Relaxed structures from a DFT study of N on O's site in amorphous In-Ga-Zn oxide (In:Ga:Zn = 5:1:6)

They can include metastable forms and reference structures, such as a clean host or a free molecule. Learned potentials proposed many of the starting structures, and made any amorphous part.

A periodic cell (Ga6In30NO89Zn36, charge +1), relaxed in r2SCAN:
162
Lattice="12.6607 0 0 0 12.6607 0 0 0 12.6607" pbc="T T T"
Zn 2.545 2.202 0.103
O 10.107 3.919 0.12
O 7.513 0.536 0.163
Zn 0.48 7.032 0.178
O 5.707 7.005 0.317
O 2.161 11.876 0.254
Zn 5.927 2.018 0.528
O 2.892 4.153 0.533
In 3.829 6.037 0.546
O 11.27 7.929 0.537
O 7.011 3.638 0.601
In 2.591 9.804 0.644
In 6.22 11.479 0.807
O 6.903 9.503 0.882
In 11.654 0.047 1.328
In 6.874 5.593 1.333
O 3.259 7.854 1.421
O 11.831 2.217 1.561
O 8.645 6.874 1.579
Zn 5.157 8.557 1.636
O 4.442 10.457 1.563
O 11.717 10.542 1.58
Zn 9.66 10.632 1.669
Ga 10.301 3.275 1.831
Zn 8.214 0.796 2.019
O 2.399 1.722 1.978
O 0.662 6.592 2.068
Zn 2.407 12.416 2.169
O 4.817 5.181 2.264
O 5.486 2.36 2.423
Zn 7.723 8.413 2.385
O 9.899 12.505 2.414
Zn 11.646 7.728 2.493
In 3.577 3.481 2.585
O 1.997 10.025 2.619
O 8.923 2.446 2.667
O 6.591 12.458 2.687
O 0.458 12.555 2.904
O 10.929 4.538 3.033
In 0.541 1.995 3.134
Zn 0.208 5.04 3.075
Zn 7.238 3.26 3.158
In 2.124 7.839 3.229
O 5.977 7.768 3.211
O 8.621 9.941 3.164
O 7.552 5.171 3.304
Zn 9.459 5.877 3.297
In 0.151 10.438 3.45
O 1.601 3.705 3.646
Zn 4.119 10.429 3.551
O 3.55 12.306 3.805
Zn 4.864 6.261 3.876
In 5.201 0.979 3.968
O 10.38 7.506 3.976
O 0.206 8.354 4.003
Zn 7.44 11.29 4.059
O 2.924 6.091 4.2
In 10.419 0.18 4.517
O 3.628 8.787 4.581
O 11.049 10.782 4.575
O 11.689 1.894 4.678
O 4.077 2.796 4.667
O 5.802 10.549 4.772
O 8.404 0.12 4.896
O 6.958 2.639 5.022
Zn 10.791 3.769 4.985
Zn 5.839 8.622 4.994
In 9.495 9.233 5.019
O 12.608 5.258 5.083
Zn 7.682 6.103 5.114
Zn 2.284 2.713 5.373
O 9.394 5.214 5.385
O 7.746 8.031 5.384
O 1.18 10.57 5.436
Zn 2.457 12.088 5.41
Ga 1.768 5.594 5.503
Zn 5.494 3.72 5.638
O 5.749 5.67 5.648
In 11.854 7.123 5.611
Ga 7.536 1.243 6.046
O 5.731 0.51 6.09
N 1.753 1.042 6.183
In 2.496 9.094 6.283
O 1.342 7.22 6.386
In 12.078 10.708 6.522
Zn 5.423 11.253 6.528
O 11.107 8.839 6.577
O 8.559 10.447 6.588
Zn 12.474 1.248 6.667
O 1.979 4.173 6.676
O 11.035 12.522 6.654
O 10.807 3.308 6.946
O 3.46 11.017 6.9
O 5.466 8.27 7.072
Zn 7.448 8.975 7.248
Zn 9.637 5.069 7.281
Ga 5.312 6.458 7.267
O 2.636 1.165 7.44
Zn 4.641 1.441 7.437
O 5.255 3.327 7.586
O 8.373 1.154 7.678
O 11.3 6.103 7.651
In 12.583 4.09 7.782
In 9.23 11.872 7.94
Zn 3.343 4.162 8.115
O 3.73 6.07 8.123
O 8.607 7.716 8.148
Zn 1.721 6.873 8.327
O 2.624 8.631 8.349
O 6.053 10.612 8.27
O 0.118 2.101 8.375
O 0.502 11.054 8.377
O 8.505 4.059 8.494
In 10.662 8.118 8.544
In 2.588 11.969 8.591
In 9.972 2.389 8.731
Ga 6.696 3.877 8.701
O 6.273 5.739 8.77
In 4.556 9.288 8.914
O 1.12 5.206 9.139
O 4.722 0.61 9.197
O 10.373 10.168 9.154
O 0.062 7.885 9.336
O 10.581 0.217 9.386
Ga 11.711 11.451 9.522
Zn 1.558 2.025 9.58
O 3.136 3.257 9.789
O 11.287 3.86 9.814
In 7.837 6.864 9.814
In 6.217 12.014 9.819
Zn 4.645 6.369 9.961
In 1.321 9.375 10.049
O 8.214 11.721 9.962
In 11.936 5.893 10.054
O 3.158 10.499 10.096
O 5.668 8.038 10.164
O 2.062 0.313 10.337
O 6.451 3.103 10.329
O 10.216 6.953 10.341
Zn 4.702 2.258 10.424
Zn 9.078 10.055 10.732
O 9.384 2.147 10.797
O 12.563 10.79 11.015
In 1.97 4.545 11.134
O 3.28 6.165 11.198
O 8.263 8.448 11.247
In 9.33 0.194 11.445
O 1.036 2.618 11.529
O 8.013 5.716 11.546
Zn 3.615 12.286 11.528
In 8.204 3.652 11.584
O 5.355 11.374 11.573
Zn 0.732 12.515 11.649
In 11.599 2.88 11.698
O 0.199 5.443 11.859
Zn 6.43 8.527 11.908
O 11.592 0.653 11.997
O 1.205 8.758 12.143
O 4.31 1.484 12.183
In 9.532 7.061 12.351
O 9.73 10.978 12.365
Zn 11.912 9.685 12.512

A periodic cell (Ga6In30NO89Zn36, charge +1), relaxed in HSE06:
162
Lattice="12.6607 0 0 0 12.6607 0 0 0 12.6607" pbc="T T T"
Zn 2.543 2.233 0.123
O 10.124 3.847 0.101
O 7.501 0.522 0.167
Zn 0.474 7.045 0.182
O 5.713 6.974 0.332
O 2.17 11.865 0.25
Zn 5.935 2.028 0.547
O 11.257 7.939 0.534
O 6.997 3.667 0.575
O 2.869 4.17 0.575
In 3.833 6.025 0.569
In 2.596 9.803 0.654
In 6.212 11.463 0.806
O 6.882 9.493 0.875
In 11.646 0.055 1.333
In 6.868 5.581 1.365
O 3.254 7.844 1.424
O 11.839 2.194 1.588
O 8.636 6.865 1.559
Zn 5.151 8.542 1.642
O 4.437 10.442 1.566
O 11.718 10.559 1.571
Zn 9.667 10.645 1.668
Ga 10.314 3.251 1.824
Zn 8.209 0.78 2.017
O 2.403 1.724 1.994
O 0.652 6.601 2.07
Zn 2.399 12.418 2.162
O 4.81 5.168 2.283
O 5.502 2.36 2.449
Zn 7.718 8.407 2.377
O 9.905 12.508 2.424
Zn 11.644 7.726 2.491
O 8.91 2.445 2.628
In 3.576 3.473 2.603
O 1.977 10.014 2.608
O 6.569 12.447 2.679
O 0.457 12.551 2.896
O 10.933 4.524 3.014
In 0.539 1.98 3.145
Zn 0.217 5.033 3.063
Zn 7.263 3.256 3.21
In 2.112 7.845 3.225
O 5.969 7.765 3.222
O 8.621 9.935 3.16
O 7.563 5.174 3.309
Zn 9.474 5.864 3.303
In 0.146 10.442 3.444
Zn 4.121 10.425 3.556
O 1.591 3.681 3.658
O 3.544 12.3 3.801
Zn 4.838 6.263 3.886
In 5.176 0.968 3.957
O 10.382 7.51 3.976
O 0.202 8.367 3.994
Zn 7.436 11.29 4.05
O 2.894 6.101 4.197
In 10.419 0.171 4.528
O 3.604 8.789 4.58
O 11.049 10.781 4.568
O 11.687 1.875 4.678
O 4.083 2.792 4.667
O 5.803 10.547 4.779
O 8.407 0.126 4.881
Zn 10.814 3.774 4.99
Zn 5.857 8.625 4.998
In 9.499 9.234 5.009
O 7.007 2.686 5.077
O 12.598 5.28 5.061
Zn 7.679 6.095 5.118
Zn 2.291 2.725 5.394
O 9.406 5.215 5.377
O 7.767 8.03 5.378
O 1.163 10.569 5.433
Zn 2.441 12.091 5.405
Ga 1.747 5.601 5.503
In 11.857 7.135 5.598
Zn 5.496 3.713 5.654
O 5.74 5.675 5.655
Ga 7.539 1.241 6.037
O 5.729 0.527 6.066
N 1.775 1.046 6.21
In 2.48 9.102 6.271
O 1.33 7.229 6.374
In 12.071 10.699 6.513
Zn 5.401 11.266 6.524
O 11.111 8.835 6.57
O 8.58 10.442 6.592
Zn 12.486 1.237 6.69
O 1.966 4.193 6.681
O 11.044 12.504 6.652
O 3.439 11.021 6.892
O 10.829 3.304 6.961
O 5.494 8.269 7.072
Zn 7.479 8.953 7.234
Zn 9.66 5.071 7.269
Ga 5.319 6.463 7.275
O 2.641 1.135 7.439
Zn 4.651 1.439 7.454
O 5.246 3.337 7.598
O 8.391 1.136 7.657
O 11.31 6.11 7.659
In 12.581 4.072 7.825
In 9.232 11.867 7.943
Zn 3.333 4.184 8.126
O 3.742 6.084 8.136
O 8.632 7.707 8.156
Zn 1.698 6.885 8.314
O 2.63 8.635 8.319
O 6.014 10.629 8.273
O 0.15 2.1 8.389
O 8.495 4.047 8.447
O 0.486 11.056 8.364
In 10.681 8.117 8.539
In 2.557 11.95 8.583
In 9.927 2.397 8.715
Ga 6.694 3.895 8.7
O 6.29 5.754 8.766
In 4.548 9.284 8.893
O 1.112 5.212 9.144
O 4.759 0.639 9.218
O 10.37 10.155 9.15
O 0.081 7.893 9.33
O 10.572 0.202 9.384
Ga 11.7 11.436 9.514
Zn 1.588 2.027 9.599
O 3.138 3.281 9.804
O 11.276 3.857 9.809
In 7.853 6.863 9.804
In 6.199 11.997 9.828
Zn 4.639 6.38 9.969
In 1.327 9.373 10.049
O 8.194 11.72 9.95
In 11.933 5.894 10.054
O 3.146 10.487 10.061
O 5.642 8.051 10.161
O 2.068 0.302 10.328
O 6.463 3.14 10.329
Zn 4.719 2.285 10.431
O 10.256 6.994 10.352
Zn 9.07 10.059 10.729
O 9.356 2.134 10.77
O 12.563 10.779 10.999
In 1.965 4.556 11.144
O 3.301 6.133 11.229
O 8.254 8.442 11.233
In 9.305 0.193 11.427
O 1.032 2.639 11.534
O 8.079 5.708 11.499
Zn 3.617 12.332 11.535
In 8.211 3.651 11.587
O 5.339 11.399 11.585
Zn 0.738 12.49 11.64
In 11.596 2.844 11.659
O 0.211 5.472 11.84
Zn 6.427 8.491 11.909
O 11.602 0.649 12.005
O 1.221 8.773 12.142
O 4.308 1.52 12.193
In 9.525 7.082 12.341
O 9.703 11.002 12.357
Zn 11.938 9.684 12.518

A periodic cell (Ga6In30NO89Zn36, net moment 1 μB), relaxed in r2SCAN:
162
Lattice="12.6607 0 0 0 12.6607 0 0 0 12.6607" pbc="T T T"
O 7.784 0.25 0.113
Zn 0.485 7.128 0.062
O 10.077 3.74 0.196
Zn 2.406 2.287 0.287
O 5.717 7.006 0.271
O 2.171 11.964 0.286
O 11.277 7.984 0.502
O 2.808 4.227 0.628
In 3.831 6.062 0.571
Zn 5.49 2.38 0.703
O 6.903 3.635 0.664
In 2.616 9.871 0.652
O 6.907 9.507 0.796
In 6.242 11.504 0.795
In 6.89 5.636 1.32
In 11.742 0.149 1.418
O 3.299 7.895 1.416
O 11.994 2.302 1.635
O 8.651 6.937 1.571
Zn 5.179 8.593 1.6
O 4.468 10.491 1.585
O 11.778 10.591 1.593
Zn 9.72 10.671 1.642
Zn 8.209 0.829 1.914
Ga 10.362 3.185 1.957
O 0.674 6.675 1.966
O 2.38 1.843 2.17
Zn 2.41 12.532 2.21
O 4.848 5.207 2.268
Zn 7.726 8.484 2.337
Zn 11.679 7.794 2.448
O 9.912 12.529 2.368
O 5.382 2.499 2.615
O 8.841 2.461 2.619
Zn 0.134 4.99 2.602
O 2.05 10.019 2.642
O 6.543 12.566 2.648
In 3.452 3.648 2.824
O 10.923 4.659 2.937
O 0.492 12.576 2.946
O 8.637 9.988 3.14
Zn 7.213 3.284 3.221
Zn 9.469 5.938 3.237
In 2.163 7.819 3.21
O 6.013 7.8 3.177
O 7.599 5.193 3.277
In 0.556 2.034 3.484
In 0.213 10.47 3.453
O 1.428 3.981 3.615
Zn 4.063 10.431 3.574
Zn 4.897 6.319 3.875
O 3.506 12.306 3.873
In 5.109 1.004 4.036
O 10.442 7.5 3.961
O 0.252 8.36 3.978
Zn 7.391 11.336 3.971
O 2.962 6.022 4.089
O 11.223 2.054 4.329
In 10.361 0.163 4.484
O 11.072 10.774 4.546
O 3.662 8.726 4.576
O 5.801 10.556 4.738
O 3.907 2.737 4.84
O 8.372 0.067 4.932
Zn 5.878 8.638 4.981
In 9.53 9.22 4.987
O 6.96 2.715 5.098
Zn 10.687 3.797 5.08
Zn 7.661 6.062 5.073
Ga 1.712 5.272 5.217
O 7.791 7.994 5.333
N 0.952 1.077 5.437
O 12.46 5.042 5.444
Zn 2.284 12.296 5.422
O 9.376 5.202 5.459
In 11.966 7.089 5.549
O 1.242 10.585 5.473
Zn 5.39 3.687 5.693
O 5.744 5.647 5.658
Ga 7.549 1.264 6.039
O 5.795 0.495 6.079
Zn 2.345 2.319 6.114
O 1.396 7.069 6.239
In 2.477 9.017 6.261
O 11.189 8.774 6.548
In 12.079 10.713 6.479
Zn 5.437 11.249 6.513
O 2.14 4.169 6.633
O 10.924 12.462 6.648
Zn 12.148 1.357 6.734
O 8.651 10.317 6.651
O 10.915 2.974 6.99
O 3.05 0.736 7.053
O 5.578 8.259 7.056
O 3.6 10.7 7.09
Zn 7.545 8.829 7.229
Zn 9.451 5.471 7.344
Ga 5.349 6.462 7.285
Zn 4.828 1.376 7.561
In 12.619 4.155 7.585
O 8.342 1.165 7.702
O 5.282 3.322 7.657
O 11.293 6.017 7.783
In 9.21 11.863 7.938
O 0.717 2.228 8.013
O 8.723 7.417 8.038
O 3.775 6.096 8.148
Zn 3.35 4.213 8.181
Zn 1.726 6.787 8.215
O 6.15 10.676 8.26
O 0.491 11.056 8.307
O 2.565 8.536 8.352
O 8.494 4.203 8.528
In 10.75 8.09 8.537
In 2.533 11.962 8.512
In 9.835 2.49 8.753
Ga 6.677 3.928 8.766
O 6.284 5.793 8.834
In 4.508 9.412 8.762
O 1.136 5.163 9.1
O 10.393 10.098 9.137
O 10.649 0.182 9.395
O 4.84 0.683 9.355
O 0.055 7.838 9.378
Ga 11.731 11.384 9.486
Zn 1.557 2.102 9.674
O 11.376 3.692 9.804
In 7.997 6.655 9.827
O 3.171 3.311 9.857
In 6.273 11.985 9.874
In 11.925 5.78 9.997
Zn 4.57 6.535 9.971
In 1.371 9.31 10.046
O 3.119 10.549 10.047
O 8.276 11.659 9.957
O 5.495 8.204 10.145
O 2.034 0.338 10.274
O 10.218 6.88 10.35
O 6.47 3.164 10.398
Zn 4.725 2.313 10.506
Zn 9.062 9.967 10.678
O 9.326 2.084 10.777
O 12.618 10.778 10.973
O 8.213 8.353 11.137
In 1.96 4.578 11.167
O 3.253 6.189 11.237
In 9.463 0.094 11.419
Zn 3.587 12.363 11.468
O 1.026 2.632 11.569
O 5.306 11.466 11.608
Zn 0.745 12.485 11.631
In 11.582 2.833 11.741
In 8.187 3.53 11.722
O 8.087 5.627 11.653
Zn 6.381 8.536 11.818
O 0.162 5.462 11.855
O 11.6 0.63 12.055
O 1.293 8.796 12.125
O 4.174 1.593 12.264
O 9.892 10.768 12.287
In 9.546 7.095 12.355
Zn 11.767 9.8 12.463

A periodic cell (Ga6In30NO89Zn36, net moment 1 μB), relaxed in HSE06:
162
Lattice="12.6607 0 0 0 12.6607 0 0 0 12.6607" pbc="T T T"
Zn 0.519 7.166 0.039
O 7.804 0.192 0.114
O 10.097 3.615 0.183
Zn 2.376 2.332 0.341
O 5.739 6.951 0.292
O 2.181 11.961 0.297
O 11.286 7.998 0.466
In 3.843 6.03 0.601
In 2.643 9.872 0.645
O 6.928 3.647 0.657
O 2.741 4.255 0.734
Zn 5.498 2.415 0.759
O 6.9 9.476 0.771
In 6.245 11.465 0.791
In 11.739 0.156 1.443
In 6.899 5.613 1.361
O 3.31 7.866 1.417
O 8.659 6.926 1.55
Zn 5.187 8.557 1.597
O 4.478 10.452 1.587
O 11.761 10.612 1.583
Zn 9.705 10.693 1.642
O 12.012 2.269 1.713
Zn 8.201 0.821 1.904
O 0.665 6.658 1.938
Ga 10.378 3.158 1.955
O 2.396 1.831 2.216
Zn 2.387 12.516 2.232
O 4.854 5.184 2.296
Zn 7.729 8.469 2.321
Zn 11.679 7.771 2.407
O 9.912 12.535 2.38
Zn 0.175 4.943 2.543
O 8.859 2.44 2.627
O 2.025 10.005 2.61
O 6.524 12.55 2.623
O 5.432 2.5 2.666
In 3.44 3.654 2.854
O 10.945 4.643 2.902
O 0.481 12.563 2.97
O 8.616 9.988 3.132
Zn 9.499 5.921 3.241
In 2.151 7.806 3.175
O 6.017 7.792 3.19
Zn 7.268 3.273 3.3
O 7.627 5.189 3.28
In 0.195 10.459 3.439
In 0.566 1.993 3.543
O 1.408 3.943 3.649
Zn 4.062 10.412 3.563
Zn 4.86 6.332 3.884
O 10.443 7.52 3.93
O 0.25 8.348 3.922
O 3.503 12.284 3.886
In 5.072 0.985 4.013
Zn 7.374 11.346 3.965
O 2.922 6.007 4.069
O 11.263 2.009 4.433
In 10.334 0.153 4.492
O 11.046 10.772 4.535
O 3.642 8.704 4.551
O 5.791 10.565 4.746
O 3.943 2.761 4.831
O 8.35 0.083 4.927
Zn 5.908 8.657 4.98
In 9.529 9.229 4.967
Zn 10.699 3.796 5.077
Zn 7.652 6.054 5.069
O 7.07 2.82 5.201
Ga 1.686 5.264 5.217
O 7.815 7.994 5.315
O 12.439 5.071 5.443
O 9.394 5.223 5.424
O 1.156 10.527 5.43
N 1.02 0.979 5.49
In 11.983 7.117 5.477
Zn 2.363 12.18 5.529
Zn 5.426 3.696 5.714
O 5.733 5.684 5.667
Ga 7.547 1.284 6.044
O 5.774 0.566 6.053
Zn 2.41 2.306 6.061
O 1.383 7.072 6.209
In 2.441 9.024 6.204
O 11.195 8.756 6.522
In 12.047 10.71 6.47
Zn 5.361 11.312 6.482
O 2.107 4.143 6.622
O 10.905 12.449 6.648
Zn 12.129 1.358 6.714
O 8.654 10.307 6.671
O 3.437 10.863 6.881
O 10.88 3.014 7.007
O 5.617 8.29 7.072
O 3.055 0.873 7.216
Zn 7.612 8.757 7.201
Zn 9.504 5.451 7.303
Ga 5.345 6.496 7.295
Zn 4.863 1.418 7.629
In 12.619 4.15 7.576
O 8.357 1.161 7.697
O 5.288 3.381 7.674
O 11.317 5.982 7.829
In 9.2 11.866 7.943
O 8.787 7.38 8.02
O 0.605 2.223 8.062
Zn 3.307 4.247 8.184
O 3.778 6.119 8.154
Zn 1.697 6.821 8.192
O 2.597 8.578 8.26
O 5.967 10.788 8.259
O 0.461 11.063 8.294
O 8.484 4.263 8.544
In 10.806 8.066 8.513
In 2.477 11.991 8.5
In 9.796 2.529 8.747
Ga 6.659 3.995 8.78
O 6.303 5.865 8.842
In 4.489 9.416 8.752
O 1.14 5.159 9.084
O 10.397 10.039 9.138
O 0.125 7.843 9.321
O 10.618 0.108 9.427
O 4.949 0.798 9.434
Ga 11.713 11.328 9.491
Zn 1.577 2.101 9.653
O 11.318 3.696 9.844
In 8.128 6.554 9.789
O 3.15 3.325 9.855
O 3.098 10.573 9.944
O 8.229 11.608 9.932
In 6.239 11.99 9.914
In 11.933 5.754 9.993
Zn 4.587 6.536 9.983
In 1.397 9.319 10.019
O 5.354 8.266 10.21
O 2.033 0.345 10.292
O 6.466 3.287 10.427
O 10.291 6.929 10.355
Zn 4.74 2.408 10.544
Zn 9.035 9.925 10.645
O 9.261 2.039 10.73
O 12.623 10.741 10.971
O 8.197 8.291 11.081
In 1.95 4.574 11.163
O 3.332 6.072 11.271
In 9.439 0.059 11.386
Zn 3.59 12.496 11.514
O 1.02 2.652 11.585
O 8.209 5.59 11.619
O 5.261 11.526 11.644
Zn 0.75 12.446 11.634
In 11.583 2.767 11.701
In 8.205 3.512 11.723
O 0.196 5.505 11.826
Zn 6.39 8.457 11.804
O 11.602 0.605 12.076
O 1.423 8.771 12.066
O 4.163 1.69 12.301
In 9.548 7.115 12.341
O 9.856 10.743 12.262
Zn 11.697 9.829 12.451

A periodic cell (Ga6In30NO89Zn36, charge -1), relaxed in r2SCAN:
162
Lattice="12.6607 0 0 0 12.6607 0 0 0 12.6607" pbc="T T T"
Zn 0.52 7.089 0.006
O 7.78 0.136 0.1
O 5.754 6.944 0.24
O 10.02 3.337 0.282
O 2.173 11.938 0.252
Zn 2.421 2.293 0.358
O 11.319 7.96 0.444
In 3.862 6.017 0.548
In 2.613 9.845 0.611
O 6.948 3.597 0.683
O 2.786 4.234 0.705
Zn 5.514 2.385 0.786
O 6.897 9.469 0.751
In 6.206 11.458 0.778
In 6.927 5.592 1.303
In 11.748 0.122 1.37
O 3.311 7.854 1.37
O 11.711 10.549 1.544
O 12.101 2.276 1.633
O 8.649 6.953 1.55
Zn 5.18 8.548 1.557
O 4.454 10.441 1.573
Zn 9.67 10.689 1.584
Zn 8.165 0.827 1.858
O 0.689 6.601 1.905
Ga 10.396 3.005 2.117
O 2.462 1.816 2.229
Zn 2.395 12.506 2.154
O 4.883 5.21 2.269
Zn 7.71 8.476 2.319
O 9.906 12.544 2.319
Zn 11.684 7.726 2.375
Zn 0.153 4.883 2.497
O 2.005 9.929 2.59
O 6.473 12.566 2.609
O 8.783 2.382 2.701
O 5.416 2.533 2.692
O 10.923 4.652 2.819
In 3.44 3.694 2.858
O 0.498 12.493 2.852
In 2.155 7.751 3.149
O 8.576 10.019 3.096
Zn 9.49 5.912 3.185
O 5.999 7.828 3.174
Zn 7.226 3.288 3.309
O 7.621 5.197 3.268
In 0.148 10.412 3.377
Zn 4.027 10.39 3.541
In 0.594 1.917 3.566
O 1.4 3.936 3.624
O 3.445 12.25 3.834
Zn 4.9 6.334 3.868
O 10.417 7.517 3.881
O 0.237 8.287 3.896
Zn 7.338 11.364 3.944
In 4.994 0.98 3.989
O 11.121 2.118 4.143
O 2.962 5.957 4.07
In 10.306 0.208 4.453
O 3.644 8.689 4.545
O 10.999 10.786 4.493
O 5.754 10.586 4.737
O 8.313 0.076 4.926
O 3.934 2.773 4.861
In 9.506 9.23 4.92
Zn 5.884 8.675 4.975
Zn 10.68 3.783 5.086
Zn 7.674 6.049 5.058
O 7.105 2.889 5.237
Ga 1.682 5.208 5.195
O 7.79 7.992 5.29
O 12.422 5.021 5.424
O 9.432 5.261 5.41
In 11.948 7.069 5.446
O 1.075 10.488 5.364
Zn 2.154 12.191 5.376
N 1.005 1.078 5.47
Zn 5.424 3.708 5.705
O 5.746 5.702 5.654
Ga 7.515 1.307 6.029
O 5.709 0.618 6.053
Zn 2.423 2.225 6.076
O 1.365 7.036 6.191
In 2.395 9.037 6.162
In 11.981 10.713 6.436
Zn 5.285 11.36 6.45
O 11.168 8.732 6.484
O 2.078 4.11 6.648
O 10.892 12.502 6.596
O 8.634 10.291 6.651
O 3.313 11.056 6.726
Zn 12.242 1.319 6.803
O 10.855 2.995 6.971
O 5.62 8.32 7.072
Zn 7.63 8.721 7.185
Zn 9.493 5.405 7.298
Ga 5.336 6.516 7.279
In 12.635 4.124 7.537
O 2.992 1.234 7.698
O 8.322 1.163 7.674
Zn 4.902 1.447 7.692
O 5.308 3.427 7.667
O 11.307 5.934 7.834
In 9.174 11.881 7.895
O 8.793 7.359 8.008
Zn 3.377 4.217 8.135
O 3.758 6.122 8.13
Zn 1.703 6.799 8.179
O 2.605 8.602 8.193
O 5.853 10.873 8.237
O 0.442 11.082 8.242
O 0.32 2.224 8.351
In 2.453 11.998 8.445
In 10.823 8.042 8.489
O 8.491 4.292 8.583
In 9.848 2.474 8.782
Ga 6.661 4.023 8.796
O 6.291 5.906 8.83
In 4.5 9.4 8.773
O 1.111 5.137 9.103
O 10.433 10.036 9.096
O 0.152 7.814 9.284
O 10.599 0.135 9.373
Zn 1.837 2.056 9.432
O 5.156 0.93 9.503
Ga 11.711 11.364 9.463
In 8.156 6.49 9.792
O 3.238 3.379 9.864
O 3.079 10.561 9.912
O 8.258 11.531 9.89
In 6.295 12.011 9.93
In 11.89 5.676 10.002
Zn 4.588 6.486 9.981
In 1.375 9.324 9.989
O 11.112 3.697 10.068
O 5.325 8.239 10.23
O 2.097 0.338 10.288
O 10.309 6.951 10.347
O 6.404 3.522 10.508
O 8.922 1.906 10.583
Zn 4.801 2.467 10.629
Zn 9.074 9.88 10.6
O 12.638 10.785 10.938
In 1.953 4.528 11.139
O 8.187 8.275 11.053
O 3.246 6.137 11.232
In 9.442 0.056 11.361
Zn 3.605 12.461 11.482
O 1.117 2.586 11.605
O 5.241 11.44 11.604
Zn 0.753 12.541 11.575
In 8.239 3.466 11.73
O 8.262 5.569 11.68
Zn 6.388 8.483 11.781
In 11.737 2.851 11.907
O 0.143 5.381 11.871
O 11.588 0.615 12.017
O 1.315 8.761 12.059
O 9.879 10.714 12.215
O 4.207 1.631 12.326
In 9.552 7.147 12.342
Zn 11.761 9.794 12.409

A periodic cell (Ga6In30NO89Zn36, charge -1), relaxed in HSE06:
162
Lattice="12.6607 0 0 0 12.6607 0 0 0 12.6607" pbc="T T T"
Zn 0.529 7.123 0.005
O 7.797 0.106 0.106
O 10.051 3.35 0.236
O 5.748 6.914 0.274
O 2.185 11.929 0.259
Zn 2.397 2.351 0.38
O 11.303 7.972 0.426
In 3.85 5.995 0.593
In 2.63 9.844 0.619
O 6.94 3.632 0.658
O 6.886 9.452 0.749
Zn 5.505 2.421 0.808
O 2.732 4.263 0.815
In 6.215 11.436 0.776
In 11.728 0.132 1.387
In 6.907 5.586 1.356
O 3.311 7.836 1.392
O 8.644 6.932 1.532
O 11.697 10.562 1.544
Zn 5.177 8.528 1.575
O 4.46 10.419 1.571
Zn 9.661 10.703 1.595
O 12.082 2.255 1.661
Zn 8.165 0.808 1.869
O 0.671 6.619 1.902
Ga 10.398 3.033 2.064
O 2.444 1.82 2.24
Zn 2.38 12.517 2.16
O 4.878 5.189 2.306
Zn 7.712 8.461 2.312
O 9.904 12.541 2.341
Zn 11.675 7.726 2.359
Zn 0.185 4.875 2.463
O 8.795 2.401 2.64
O 1.99 9.931 2.575
O 6.469 12.547 2.597
O 5.434 2.52 2.71
O 10.942 4.651 2.792
O 0.485 12.489 2.846
In 3.42 3.682 2.887
In 2.139 7.764 3.146
O 8.573 10.005 3.101
Zn 9.507 5.898 3.197
O 6.002 7.814 3.193
Zn 7.258 3.274 3.335
O 7.636 5.19 3.279
In 0.143 10.423 3.368
Zn 4.033 10.392 3.54
In 0.572 1.912 3.58
O 1.38 3.928 3.646
O 3.458 12.255 3.827
Zn 4.862 6.341 3.886
O 10.42 7.522 3.879
O 0.229 8.308 3.873
Zn 7.333 11.361 3.944
In 4.989 0.983 3.993
O 2.923 5.973 4.067
O 11.119 2.09 4.197
In 10.304 0.197 4.47
O 3.624 8.694 4.537
O 11 10.786 4.495
O 5.754 10.582 4.747
O 8.312 0.084 4.913
O 3.938 2.774 4.864
In 9.514 9.235 4.917
Zn 5.91 8.68 4.982
Zn 10.683 3.776 5.093
Zn 7.665 6.055 5.058
Ga 1.66 5.211 5.194
O 7.112 2.878 5.25
O 7.813 7.998 5.29
O 12.409 5.055 5.438
O 9.421 5.249 5.4
In 11.968 7.102 5.415
O 1.061 10.483 5.357
Zn 2.148 12.19 5.362
N 1.011 1.081 5.461
Zn 5.434 3.707 5.709
O 5.739 5.711 5.663
O 5.708 0.621 6.048
Ga 7.514 1.294 6.032
Zn 2.412 2.232 6.094
O 1.358 7.061 6.174
In 2.394 9.053 6.151
In 11.982 10.71 6.432
Zn 5.255 11.365 6.449
O 11.178 8.731 6.478
O 2.07 4.125 6.646
O 10.895 12.484 6.604
O 8.654 10.297 6.656
O 3.287 11.063 6.713
Zn 12.242 1.318 6.792
O 10.854 3.013 6.991
O 5.647 8.318 7.081
Zn 7.661 8.715 7.181
Zn 9.521 5.402 7.282
Ga 5.349 6.522 7.292
In 12.632 4.13 7.547
O 2.998 1.203 7.699
O 8.343 1.153 7.664
Zn 4.9 1.457 7.7
O 5.312 3.441 7.669
O 11.314 5.925 7.863
In 9.182 11.88 7.904
O 8.82 7.354 8.004
Zn 3.371 4.239 8.131
O 3.777 6.134 8.147
Zn 1.688 6.818 8.156
O 2.622 8.604 8.162
O 5.798 10.88 8.248
O 0.428 11.089 8.238
O 0.344 2.236 8.323
In 2.444 11.981 8.447
In 10.845 8.036 8.481
O 8.489 4.287 8.557
In 9.82 2.501 8.77
Ga 6.664 4.037 8.794
O 6.317 5.918 8.831
In 4.493 9.381 8.774
O 1.107 5.155 9.092
O 10.424 10.007 9.102
O 0.17 7.84 9.258
O 10.589 0.089 9.395
Zn 1.847 2.035 9.417
O 5.213 0.963 9.503
Ga 11.702 11.324 9.465
O 3.221 3.376 9.846
In 8.195 6.484 9.771
O 3.069 10.549 9.88
O 8.224 11.528 9.879
In 6.261 11.996 9.93
O 11.136 3.69 10.034
In 11.883 5.673 10.002
Zn 4.601 6.48 9.997
In 1.39 9.315 9.994
O 2.093 0.328 10.293
O 10.334 6.973 10.346
O 5.287 8.247 10.254
O 6.425 3.525 10.499
O 8.975 1.923 10.6
Zn 4.803 2.494 10.616
Zn 9.05 9.875 10.59
O 12.632 10.745 10.937
O 8.186 8.254 11.043
In 1.933 4.538 11.098
In 9.419 0.042 11.343
O 3.315 6.035 11.27
Zn 3.602 12.534 11.529
O 1.102 2.63 11.613
O 8.316 5.556 11.623
O 5.23 11.499 11.625
Zn 0.762 12.484 11.579
In 8.24 3.474 11.728
In 11.715 2.789 11.837
O 0.174 5.437 11.834
Zn 6.396 8.422 11.791
O 11.603 0.589 12.029
O 1.411 8.742 12.034
O 9.851 10.718 12.206
O 4.189 1.704 12.329
In 9.55 7.131 12.331
Zn 11.694 9.814 12.406
